Relaxed structures from a DFT study of an O vacancy near the interface of amorphous Al2O3 on amorphous InGaZnO4

They can include metastable forms and reference structures, such as a clean host or a free molecule. Learned potentials proposed many of the starting structures, and made any amorphous part.

A reaction's end (Al52Ga20H2In20O157Zn20, charge +2), relaxed in r2SCAN:
271
Lattice="11 0 0 0 11 0 0 0 25.6374" pbc="T T T"
O 7.543 9.426 0.17
O 0.216 9.94 0.22
Ga 8.394 3.67 0.297
In 2.538 3.922 0.464
Zn 6.803 0.153 0.621
Zn 3.576 0.5 0.698
O 8.964 5.269 1.101
O 3.896 5.472 1.122
In 10.914 6.101 1.122
O 1.273 7.74 1.14
In 9.387 9.048 1.083
O 5.775 3.058 1.218
Ga 5.633 4.912 1.21
In 3.339 7.51 1.18
H 6.574 8.027 1.33
H 6.259 7.347 1.412
O 3.062 2.208 1.617
O 9.123 2.587 1.608
O 3.302 9.731 1.582
Zn 0.022 2.848 1.694
O 0.428 0.913 1.757
Zn 1.426 9.809 1.829
O 0.965 4.459 2.14
O 5.587 0.203 2.162
O 9.668 7.466 2.534
Ga 5.78 1.94 2.634
O 8.819 10.478 2.561
O 6.373 5.495 2.826
Zn 8.483 5.752 2.986
O 4.399 7.64 3.016
Ga 10.384 0.263 3.141
Ga 2.849 1.982 3.421
Zn 8.837 2.77 3.521
O 0.428 9.685 3.512
In 4.339 9.846 3.451
O 1.184 6.688 3.666
O 7.184 1.866 3.786
O 4.612 2.605 3.914
Ga 10.821 7.906 3.934
Ga 1.358 4.831 3.953
O 2.913 0.289 4.068
Zn 5.056 4.628 4.106
O 9.321 4.459 4.245
O 1.611 2.949 4.317
Zn 2.995 7.052 4.33
O 6.156 9.375 4.343
In 6.093 7.319 4.362
In 7.599 10.856 4.389
O 10.054 1.416 4.507
O 3.238 5.109 4.538
O 7.967 6.823 5.018
Zn 1.671 10.099 5.019
O 3.101 8.792 5.112
O 6.24 4.084 5.546
Ga 5.678 2.306 5.574
Zn 0.071 2.805 5.62
O 10.708 8.015 5.727
O 0.824 4.828 5.838
O 8.906 10.085 5.801
O 6.605 0.827 6.042
In 8.319 4.909 5.995
O 5.057 6.735 6.106
In 2.74 3.958 6.353
O 4.077 2.237 6.57
Zn 0.334 6.453 6.72
In 8.769 8.172 6.702
O 0.97 10.647 6.746
In 9.918 0.44 7.003
In 3.952 8.245 6.983
Zn 2.719 0.828 7.121
O 9.672 2.573 7.082
O 1.434 2.457 7.151
Zn 5.643 5.335 7.421
O 9.457 6.197 7.388
O 4.184 10.326 7.381
O 1.84 7.564 7.581
O 7.418 4.434 7.826
O 7.001 8.724 7.788
In 6.382 10.772 7.799
Ga 0.891 9.154 7.87
O 3.961 4.45 7.973
O 8.374 0.364 8.466
Ga 4.335 2.675 8.537
O 10.164 8.87 8.457
O 6.007 1.871 8.633
In 8.019 2.55 8.564
In 0.216 3.055 8.772
Zn 8.545 5.519 9.043
O 3.282 1.129 9.103
O 4.208 8.254 9.103
O 10.871 0.991 9.25
O 5.906 6.052 9.302
Ga 3.855 10.145 9.293
O 1.943 9.684 9.358
Zn 2.253 7.506 9.582
O 9.444 3.826 9.661
In 6.318 8.097 9.673
O 5.653 10.382 9.914
Zn 1.569 0.495 9.981
O 1.64 3.897 10.005
Ga 9.987 7.936 10.085
O 8.313 7.08 10.219
O 4.49 3.38 10.377
Ga 4.689 5.243 10.39
O 0.466 6.915 10.377
In 9.328 0.21 10.454
Zn 5.968 1.371 10.564
O 7.895 1.753 10.677
O 3.178 6.343 10.801
Ga 2.825 2.991 11.177
O 9.739 9.359 11.282
O 2.075 1.381 11.582
In 1.182 5.325 11.619
In 9.128 3.052 11.725
O 3.421 9.34 11.773
Zn 7.5 6.377 11.992
Ga 4.223 7.481 11.978
O 5.924 8.424 11.992
O 5.407 5.892 12.053
O 5.164 1.216 12.276
O 10.964 3.642 12.309
Zn 5.063 10.302 12.31
O 10.056 1.003 12.415
O 8.11 4.667 12.48
O 2.789 4.165 12.571
Ga 0.845 1.263 12.91
Ga 9.804 8.951 13.098
O 8.314 7.784 13.266
Ga 2.293 9.129 13.254
Zn 4.324 4.84 13.445
O 0.545 8.292 13.394
O 3.232 7.378 13.498
O 0.545 5.624 13.64
Ga 5.953 2.015 13.686
O 7.823 2.208 13.754
Ga 6.694 8.457 13.81
O 1.496 10.767 13.794
O 5.868 3.817 14.035
Al 0.03 4.004 14.106
Al 7.716 4.103 14.103
O 6.271 10.215 14.068
O 0.703 2.341 14.364
Al 0.64 7.01 14.632
O 9.52 10.013 14.577
In 9.329 1.125 14.796
O 9.392 3.842 14.889
O 7.434 5.616 15.084
O 3.089 9.276 15.074
O 5.713 7.639 15.249
O 4.104 5.718 15.328
Al 3.615 7.545 15.31
O 5.332 1.47 15.383
Al 1.896 10.485 15.527
O 10.207 7.29 15.609
O 1.959 6.799 15.739
Al 6.193 10.952 15.673
O 3.038 3.398 15.764
Al 5.791 5.746 15.851
O 0.667 4.263 15.994
Al 8.653 6.531 16.038
Al 1.367 2.515 16.066
Al 2.438 5.062 16.053
Al 9.824 9.029 16.069
O 7.834 0.356 16.23
O 2.213 0.995 16.284
O 8.171 8.284 16.345
O 0.48 9.708 16.337
Al 4.586 2.798 16.372
O 10.491 1.903 16.556
Al 9.772 3.609 16.7
O 5.708 4.15 16.79
O 5.536 9.788 16.816
Al 6.505 8.248 16.943
O 8.928 5.208 17.226
O 8.043 2.883 17.275
O 3.943 7.699 17.292
O 6.62 6.423 17.41
Al 7.241 4.407 17.642
Al 7.888 1.214 17.773
O 2.498 5.229 17.832
O 2.749 10.215 17.768
O 4.269 1.984 17.898
Al 4.189 9.339 17.855
O 1.535 2.603 18.041
Al 1.006 9.617 18.04
Al 2.63 1.08 18.113
Al 2.722 6.894 18.326
O 10.333 3.569 18.508
O 10.177 9.126 18.494
Al 10.871 1.82 18.614
O 1.368 7.982 18.558
O 6.463 0.615 18.651
Al 1.179 4.317 18.677
O 6.728 8.544 18.728
O 0.84 0.216 18.832
O 9.298 0.872 18.772
O 0.156 5.771 18.997
Al 9.46 5.092 19.216
Al 7.21 6.839 19.168
O 8.951 6.883 19.327
Al 10.698 7.486 19.272
Al 5.085 1.599 19.442
O 7.443 4.809 19.366
Al 9.501 10.338 19.608
O 4.564 9.402 19.669
Al 6.383 10.045 19.756
O 3.332 0.963 19.882
O 3.475 6.773 19.94
O 0.46 1.939 20.433
O 1.97 4.233 20.354
O 5.975 6.473 20.421
O 5.912 2.918 20.458
O 8.001 10.21 20.452
Al 0.97 0.213 20.703
Al 6.17 4.722 20.833
Al 4.851 7.834 20.758
O 5.594 0.435 20.892
O 9.711 4.747 20.95
O 2.102 9.762 20.889
Al 3.746 10.563 20.912
O 0.074 7.539 21.014
Al 2.964 5.526 21.081
O 10.441 10.38 21.064
Al 1.316 3.007 21.47
O 6.205 8.855 21.527
Al 6.623 1.766 21.716
O 4.407 4.724 21.816
Al 0.039 5.796 21.756
Al 1.644 8.174 21.784
O 1.784 6.295 22.131
O 3.657 8.1 22.107
Al 7.642 9.694 22.08
O 8.234 2.447 22.206
Al 8.866 4.252 22.43
O 7.128 4.917 22.426
O 0.989 0.485 22.523
O 2.689 2.47 22.529
O 0.426 3.976 22.605
O 3.835 10.959 22.71
Al 4.144 3.359 22.921
Al 10.605 10.273 22.855
O 7.151 0.228 22.987
O 9.058 9.108 22.973
O 5.553 2.259 23.096
O 9.829 5.943 23.084
Al 2.445 0.856 23.318
O 0.738 8.862 23.284
Al 5.386 0.112 23.579
Al 9.392 7.498 23.703
Al 8.579 1.615 23.774
Al 4.145 8.159 23.759
Al 6.631 5.79 23.895
O 9.969 0.548 24.142
O 9.301 3.564 24.196
O 7.734 7.146 24.202
O 5.386 9.406 24.173
Al 0.092 3.931 24.3
O 5.334 6.946 24.391
O 4.123 3.53 24.68
O 2.802 8.149 24.839
Al 6.599 8.324 24.814
O 2.135 0.528 24.981
Al 5.707 2.609 25.044
Al 0.99 8.445 25.037
O 5.162 0.856 25.186
O 7.481 1.975 25.155
O 6.668 4.603 25.224
O 1.012 5.148 25.176
O 10.262 7.673 25.228
O 0.575 2.585 25.348
Al 0.409 0.76 25.487

A reaction's end (Al52Ga20H2In20O157Zn20, charge +2), relaxed in HSE06:
271
Lattice="11 0 0 0 11 0 0 0 25.6374" pbc="T T T"
Ga 8.375 3.683 0.219
O 7.505 9.364 0.256
O 0.237 9.89 0.255
Zn 6.78 0.116 0.547
In 2.551 3.901 0.454
Zn 3.602 0.458 0.699
H 5.485 7.732 0.773
In 3.526 7.534 0.879
O 9.012 5.276 0.981
O 1.403 7.656 1.022
O 5.766 3.036 1.133
Ga 5.619 4.893 1.051
O 3.88 5.478 1.131
In 10.956 6.089 1.066
In 9.355 9.025 1.1
O 3.07 2.188 1.603
O 9.089 2.638 1.562
Zn 0 2.849 1.614
O 0.43 0.936 1.712
O 3.38 9.578 1.657
Zn 1.475 9.58 1.805
O 5.524 0.253 2.077
O 0.954 4.447 2.142
O 9.748 7.433 2.515
Ga 5.795 1.97 2.582
O 6.372 5.516 2.613
O 8.88 10.438 2.638
Zn 8.395 5.77 2.8
H 5.467 6.973 2.857
Ga 10.46 0.253 3.09
Ga 2.914 1.984 3.408
O 4.888 7.594 3.36
In 4.454 9.926 3.442
Zn 8.839 2.857 3.461
O 0.497 9.666 3.493
O 1.321 6.712 3.653
O 7.172 1.93 3.773
O 4.663 2.64 3.888
Ga 1.443 4.839 3.916
Ga 10.905 7.87 3.908
Zn 5.179 4.747 4.013
O 2.972 0.292 4.059
O 9.176 4.584 4.181
O 1.691 2.943 4.327
Zn 3.154 7.017 4.312
O 10.036 1.464 4.397
In 7.834 0.065 4.507
O 3.321 5.087 4.504
O 6.171 9.802 4.578
Zn 1.747 10.064 4.987
O 3.218 8.774 5.067
O 7.983 6.992 5.19
In 6.206 7.892 5.208
Ga 5.768 2.387 5.527
O 6.242 4.195 5.527
Zn 0.126 2.734 5.605
O 10.808 7.989 5.701
O 0.878 4.797 5.785
O 9.039 10.14 5.904
In 8.287 5.023 5.963
O 6.893 1.107 6.192
In 2.806 3.885 6.272
O 4.943 6.757 6.315
O 4.179 2.2 6.547
Zn 0.386 6.398 6.688
O 1.057 10.609 6.746
In 8.95 8.206 6.757
Zn 2.794 0.822 7.099
O 1.498 2.432 7.148
O 9.771 2.506 7.123
In 3.759 8.24 7.076
In 10.018 0.408 7.198
O 9.531 6.194 7.397
O 4.23 10.304 7.358
Zn 5.631 5.276 7.479
O 1.805 7.551 7.648
O 6.971 8.706 7.572
In 6.435 10.809 7.737
O 7.462 4.435 7.797
O 3.945 4.388 7.935
Ga 0.921 9.167 7.906
In 8.038 2.534 8.519
O 10.196 8.898 8.489
O 8.398 0.33 8.551
Ga 4.369 2.664 8.556
O 6.034 1.873 8.702
In 0.255 3.038 8.762
Zn 8.612 5.5 9.026
O 3.337 1.092 9.111
O 4.205 8.281 9.147
O 10.92 0.957 9.271
O 5.887 6.052 9.326
Ga 3.932 10.175 9.273
O 1.987 9.682 9.37
O 9.465 3.8 9.631
In 6.317 8.099 9.551
Zn 2.225 7.582 9.702
O 5.765 10.323 9.812
Zn 1.628 0.482 10.022
O 1.61 3.904 10.024
Ga 9.971 7.957 10.125
O 8.291 7.116 10.156
O 4.452 3.414 10.374
Ga 4.675 5.263 10.438
O 0.443 6.944 10.438
In 9.362 0.244 10.527
Zn 6.058 1.284 10.584
O 7.947 1.775 10.69
O 3.175 6.375 10.836
Ga 2.808 3.019 11.187
O 9.738 9.374 11.313
O 2.077 1.404 11.607
In 9.132 3.103 11.713
In 1.177 5.342 11.65
O 3.401 9.356 11.834
Zn 7.459 6.401 11.982
Ga 4.228 7.503 12.017
O 5.903 8.438 12.037
O 5.397 5.906 12.076
O 5.218 1.19 12.275
O 10.934 3.708 12.315
O 10.088 1.028 12.439
Zn 5.015 10.297 12.448
O 8.087 4.686 12.466
O 2.788 4.197 12.564
Ga 0.87 1.247 12.96
Ga 9.792 8.94 13.127
O 8.296 7.793 13.256
Ga 2.275 9.118 13.309
O 0.528 8.29 13.435
Zn 4.316 4.845 13.468
O 3.222 7.377 13.524
Ga 5.963 2.017 13.697
O 0.572 5.633 13.673
O 7.826 2.214 13.764
Ga 6.683 8.454 13.832
O 1.496 10.76 13.849
O 5.87 3.816 14.022
Al 0.026 4.021 14.114
Al 7.714 4.115 14.093
O 6.259 10.211 14.108
O 0.757 2.396 14.346
O 9.496 10.015 14.586
Al 0.622 7.01 14.674
In 9.288 1.117 14.817
O 9.387 3.863 14.878
O 7.419 5.618 15.078
O 3.078 9.264 15.101
O 4.093 5.711 15.338
Al 3.605 7.532 15.33
O 5.7 7.63 15.257
O 5.321 1.472 15.383
O 10.172 7.287 15.622
Al 1.894 10.468 15.594
Al 6.174 10.957 15.704
O 3.03 3.399 15.771
O 1.947 6.795 15.771
Al 5.782 5.735 15.854
O 0.649 4.263 16.012
Al 1.353 2.521 16.064
Al 2.422 5.053 16.059
Al 8.615 6.529 16.062
Al 9.795 9.026 16.073
O 7.814 0.351 16.242
O 2.198 1.008 16.287
O 8.143 8.289 16.349
Al 4.567 2.791 16.384
O 0.444 9.7 16.352
O 10.466 1.899 16.506
Al 9.762 3.602 16.687
O 5.7 4.138 16.783
O 5.51 9.78 16.817
Al 6.475 8.239 16.947
O 8.91 5.188 17.216
O 8.034 2.865 17.262
O 3.927 7.69 17.282
O 6.625 6.411 17.392
Al 7.236 4.384 17.629
O 2.699 10.202 17.714
Al 7.872 1.206 17.785
O 2.48 5.211 17.828
Al 4.147 9.337 17.827
O 4.251 1.967 17.898
O 1.504 2.595 18.037
Al 2.602 1.078 18.115
Al 0.963 9.611 18.059
Al 2.686 6.883 18.293
O 10.308 3.551 18.497
O 10.155 9.12 18.512
O 6.448 0.593 18.644
Al 10.855 1.815 18.632
O 1.343 7.975 18.551
Al 1.148 4.312 18.659
O 6.687 8.512 18.727
O 0.82 0.219 18.833
O 9.287 0.861 18.769
O 0.126 5.763 18.949
Al 9.442 5.081 19.203
Al 7.191 6.812 19.156
O 7.43 4.789 19.346
O 8.929 6.866 19.306
Al 10.672 7.469 19.259
Al 5.068 1.565 19.439
O 4.518 9.397 19.617
Al 9.467 10.329 19.619
Al 6.35 10.016 19.765
O 3.312 0.936 19.862
O 3.46 6.738 19.886
O 1.937 4.227 20.332
O 0.439 1.938 20.439
O 5.907 2.883 20.433
O 5.948 6.439 20.388
O 7.972 10.176 20.454
Al 0.93 0.216 20.715
Al 4.821 7.81 20.666
Al 6.141 4.685 20.797
O 2.04 9.77 20.85
O 5.56 0.413 20.874
O 9.713 4.741 20.934
Al 3.703 10.521 20.888
Al 2.936 5.517 21.045
O 0.047 7.522 20.992
O 10.399 10.393 21.072
Al 1.306 3.01 21.46
O 6.152 8.846 21.453
Al 6.596 1.733 21.716
Al 1.608 8.178 21.744
O 4.371 4.689 21.758
Al 0.005 5.808 21.773
O 3.603 8.153 21.965
O 1.768 6.303 22.102
Al 7.59 9.64 22.081
O 8.224 2.402 22.185
Al 8.849 4.22 22.391
O 7.135 4.89 22.351
O 0.966 0.47 22.535
O 2.667 2.452 22.526
O 0.42 3.994 22.587
O 3.814 10.923 22.685
Al 4.12 3.359 22.901
Al 10.564 10.242 22.85
O 7.093 0.186 22.954
O 9.008 9.058 22.967
O 5.551 2.309 23.069
O 9.759 5.947 23.076
O 0.703 8.858 23.245
Al 2.436 0.828 23.312
Al 5.365 10.98 23.55
Al 4.152 8.101 23.587
Al 8.597 1.605 23.759
Al 6.59 5.77 23.785
Al 9.278 7.468 23.761
O 9.95 0.495 24.147
O 9.309 3.511 24.148
O 5.19 6.767 24.076
O 5.392 9.293 24.132
Al 0.098 3.876 24.274
O 7.625 7.122 24.301
O 4.101 3.507 24.667
O 2.8 8.194 24.669
O 2.159 0.468 24.982
Al 5.701 2.557 24.964
Al 0.988 8.428 24.971
O 5.15 0.798 25.111
O 7.475 1.934 25.116
O 6.669 4.567 25.119
Al 6.439 8.209 25.051
O 1.019 5.077 25.161
O 10.254 7.67 25.223
O 0.583 2.529 25.298
Al 0.433 0.707 25.487

A reaction's end (Al52Ga20H2In20O157Zn20, charge +2), relaxed in HSE06:
271
Lattice="11 0 0 0 11 0 0 0 25.6374" pbc="T T T"
Ga 8.393 3.679 0.249
O 7.469 9.327 0.233
O 0.173 9.931 0.197
In 2.556 3.949 0.462
Zn 3.536 0.531 0.702
Zn 6.576 10.932 0.666
H 7.341 6.787 0.855
O 8.955 5.286 1.063
O 3.897 5.505 1.091
In 10.91 6.091 1.091
In 3.334 7.538 1.144
O 1.268 7.724 1.095
In 9.356 9.025 1.085
O 5.767 3.087 1.22
Ga 5.634 4.951 1.218
H 6.808 7.221 1.173
O 3.031 2.24 1.622
O 9.128 2.635 1.583
Zn 0.032 2.843 1.648
O 3.273 9.735 1.578
O 0.408 0.897 1.718
Zn 1.397 9.823 1.791
O 0.95 4.466 2.141
O 5.455 0.246 2.174
O 9.681 7.446 2.519
Ga 5.794 1.963 2.628
O 8.822 10.431 2.583
O 6.353 5.488 2.86
Zn 8.483 5.729 2.965
O 4.433 7.669 2.958
Ga 10.376 0.258 3.111
Ga 2.864 1.988 3.43
Zn 8.834 2.761 3.497
O 0.428 9.683 3.491
In 4.31 9.853 3.452
O 1.207 6.694 3.652
O 7.197 1.816 3.757
O 4.627 2.598 3.92
Ga 1.37 4.836 3.946
Ga 10.838 7.901 3.905
O 2.897 0.295 4.07
Zn 5.063 4.623 4.135
O 1.643 2.962 4.334
O 9.256 4.46 4.251
Zn 3.026 7.051 4.281
In 6.099 7.355 4.335
O 6.155 9.405 4.299
O 10.074 1.442 4.444
In 7.621 10.851 4.425
O 3.244 5.115 4.541
O 7.946 6.861 5.035
Zn 1.656 10.085 5.008
O 3.108 8.786 5.088
Ga 5.665 2.293 5.592
Zn 0.071 2.77 5.619
O 6.234 4.062 5.571
O 10.698 8.016 5.693
O 0.822 4.828 5.82
O 8.913 10.113 5.852
In 8.28 4.952 5.982
O 6.613 0.832 6.056
O 5.074 6.76 6.082
In 2.725 3.945 6.337
O 4.069 2.228 6.572
Zn 0.332 6.461 6.689
In 8.778 8.177 6.692
O 0.981 10.636 6.756
In 3.95 8.245 6.959
In 9.934 0.394 7.11
Zn 2.719 0.83 7.119
O 9.695 2.503 7.116
O 1.431 2.464 7.159
Zn 5.629 5.335 7.422
O 9.454 6.215 7.366
O 4.205 10.317 7.352
O 1.849 7.569 7.572
O 7.438 4.441 7.818
O 7.034 8.739 7.802
In 6.408 10.774 7.807
O 3.95 4.437 7.938
Ga 0.917 9.153 7.884
O 8.372 0.366 8.528
Ga 4.337 2.679 8.535
O 10.19 8.88 8.458
O 6.017 1.889 8.642
In 8.027 2.557 8.563
In 0.219 3.028 8.782
Zn 8.576 5.524 9.025
O 3.292 1.121 9.092
O 4.224 8.259 9.069
Ga 3.879 10.149 9.244
O 10.886 0.97 9.292
O 5.892 6.052 9.306
O 1.977 9.683 9.358
O 9.45 3.817 9.65
Zn 2.264 7.51 9.58
In 6.312 8.088 9.652
O 5.655 10.381 9.892
Zn 1.6 0.48 10.009
O 1.609 3.903 10.014
Ga 9.987 7.957 10.091
O 8.321 7.084 10.213
O 4.459 3.399 10.363
Ga 4.688 5.254 10.414
O 0.465 6.935 10.395
In 9.337 0.238 10.512
Zn 5.993 1.353 10.565
O 7.916 1.773 10.7
O 3.189 6.369 10.807
Ga 2.804 3.013 11.175
O 9.736 9.373 11.3
O 2.066 1.402 11.598
In 1.175 5.343 11.627
In 9.128 3.09 11.724
O 3.41 9.335 11.824
Zn 7.501 6.384 11.992
Ga 4.218 7.491 12.001
O 5.915 8.427 11.997
O 5.403 5.901 12.063
O 5.199 1.216 12.283
O 10.939 3.694 12.312
Zn 5.039 10.309 12.343
O 10.067 1.028 12.459
O 2.792 4.2 12.55
O 8.086 4.665 12.491
Ga 0.861 1.257 12.948
Ga 9.797 8.942 13.112
O 8.299 7.794 13.269
Ga 2.286 9.118 13.294
O 0.535 8.292 13.425
Zn 4.32 4.85 13.457
O 3.235 7.371 13.525
Ga 5.952 2.023 13.704
O 0.576 5.63 13.659
O 7.816 2.214 13.789
Ga 6.679 8.458 13.815
O 1.497 10.762 13.829
O 5.864 3.822 14.052
Al 0.035 4.019 14.108
Al 7.716 4.103 14.116
O 6.255 10.21 14.088
O 0.768 2.395 14.35
O 9.51 10.01 14.585
Al 0.638 7.007 14.658
In 9.296 1.113 14.808
O 9.4 3.863 14.887
O 7.432 5.609 15.102
O 3.077 9.264 15.098
O 4.101 5.716 15.349
Al 3.61 7.535 15.331
O 5.716 7.632 15.259
O 5.322 1.47 15.393
O 10.191 7.282 15.615
Al 1.893 10.475 15.564
Al 6.178 10.951 15.687
O 3.039 3.402 15.785
O 1.954 6.795 15.765
Al 5.789 5.736 15.862
O 0.663 4.267 16.019
Al 1.367 2.522 16.065
Al 2.434 5.06 16.07
Al 8.638 6.528 16.062
Al 9.816 9.019 16.065
O 7.816 0.357 16.239
O 2.203 0.998 16.293
Al 4.582 2.797 16.388
O 8.168 8.283 16.364
O 0.465 9.697 16.351
O 10.482 1.903 16.516
Al 9.78 3.609 16.692
O 5.708 4.144 16.804
O 5.529 9.783 16.826
Al 6.496 8.241 16.948
O 8.931 5.2 17.236
O 8.047 2.881 17.276
O 3.941 7.696 17.299
O 6.628 6.416 17.41
Al 7.247 4.401 17.641
Al 7.882 1.216 17.778
O 2.492 5.227 17.844
O 2.731 10.206 17.752
O 4.26 1.974 17.905
Al 4.176 9.337 17.853
O 1.525 2.596 18.042
Al 2.62 1.075 18.115
Al 0.992 9.607 18.052
Al 2.717 6.892 18.326
O 10.334 3.563 18.503
O 10.178 9.119 18.511
Al 10.874 1.82 18.62
O 1.362 7.973 18.568
O 6.459 0.615 18.659
Al 1.171 4.313 18.673
O 6.707 8.526 18.734
O 0.834 0.212 18.835
O 9.303 0.871 18.757
O 0.153 5.762 19.018
Al 9.456 5.085 19.216
Al 7.205 6.826 19.17
O 8.946 6.872 19.322
Al 10.689 7.479 19.278
Al 5.075 1.583 19.445
O 7.434 4.805 19.366
Al 9.503 10.343 19.602
O 4.549 9.404 19.66
Al 6.373 10.032 19.761
O 3.327 0.946 19.879
O 3.487 6.766 19.93
O 1.981 4.227 20.342
O 0.466 1.937 20.432
O 5.976 6.466 20.43
O 7.999 10.217 20.433
O 5.9 2.913 20.451
Al 0.961 0.211 20.704
Al 4.852 7.833 20.74
Al 6.163 4.713 20.828
O 5.588 0.43 20.897
O 9.704 4.735 20.946
O 2.084 9.759 20.887
Al 3.732 10.546 20.912
O 0.056 7.539 21.014
Al 2.968 5.523 21.069
O 10.429 10.391 21.062
Al 1.327 3.009 21.457
O 6.209 8.87 21.489
Al 6.623 1.77 21.696
Al 0.042 5.788 21.737
O 4.399 4.708 21.815
Al 1.625 8.172 21.772
O 1.787 6.309 22.1
O 3.661 8.119 22.084
Al 7.638 9.712 22.061
O 8.222 2.461 22.185
Al 8.854 4.263 22.426
O 7.109 4.902 22.422
O 0.976 0.476 22.523
O 2.681 2.457 22.526
O 0.461 4 22.584
O 3.817 10.95 22.707
Al 10.588 10.279 22.849
Al 4.139 3.337 22.912
O 7.167 0.248 22.971
O 9.045 9.131 22.963
O 5.519 2.202 23.075
O 9.84 5.953 23.059
Al 2.43 0.846 23.313
O 0.708 8.851 23.271
Al 5.387 0.172 23.537
Al 8.551 1.619 23.746
Al 9.401 7.51 23.66
Al 4.141 8.218 23.733
Al 6.605 5.802 23.866
O 9.946 0.56 24.122
O 7.72 7.162 24.082
O 5.414 9.445 24.125
O 9.323 3.598 24.159
Al 0.106 3.926 24.272
O 5.325 6.989 24.363
O 4.131 3.515 24.669
Al 6.599 8.316 24.743
O 2.8 8.194 24.816
O 2.115 0.516 24.972
Al 0.969 8.449 25.021
O 7.471 2.086 25.087
Al 5.711 2.612 25.059
O 5.17 0.851 25.187
O 6.649 4.671 25.233
O 1.022 5.126 25.174
O 10.229 7.673 25.214
O 0.567 2.574 25.313
Al 0.381 0.756 25.457
